Relaxed structures: P63/mmc Re(10-10) on P21/c ZrO2(110)

3 cells of Re(10-10) on 1 of ZrO2(110), with [1-21-3] along [001]; the film is strained by +3.8% and +1.6% in the plane and −1.5% along its normal. The learned potential PET-MAD placed the film on the substrate, for up to three pairs of terminations. DFT then relaxed up to 6 Å on each side of the interface, with the rest of the substrate held and the rest of the film rigid, and the same atoms of each slab alone.

The strained slab of P63/mmc Re(10-10) alone (Re30), relaxed in r2SCAN+rVV10:
30
Lattice="5.3182 0 0 -0.8306 7.2795 0 0 0 23.04" pbc="T T F"
Re 1.403 2.033 6.609
Re 2.898 4.46 6.609
Re 4.394 6.886 6.609
Re 4.064 2.038 7.213
Re 0.242 4.465 7.213
Re 1.738 6.891 7.213
Re 0.659 0.826 8.811
Re 2.155 3.253 8.811
Re 3.65 5.679 8.811
Re 3.317 0.825 9.539
Re 4.813 3.251 9.539
Re 0.991 5.678 9.539
Re 1.405 2.039 11.151
Re 2.901 4.465 11.151
Re 4.397 6.892 11.151
Re 4.064 2.036 11.891
Re 0.242 4.462 11.891
Re 1.738 6.889 11.891
Re 0.655 0.828 13.486
Re 2.151 3.254 13.486
Re 3.647 5.681 13.486
Re 3.32 0.829 14.262
Re 4.816 3.255 14.262
Re 0.994 5.682 14.262
Re 1.405 2.044 15.832
Re 2.9 4.47 15.832
Re 4.396 6.897 15.832
Re 4.056 2.04 16.413
Re 0.234 4.466 16.413
Re 1.73 6.893 16.413
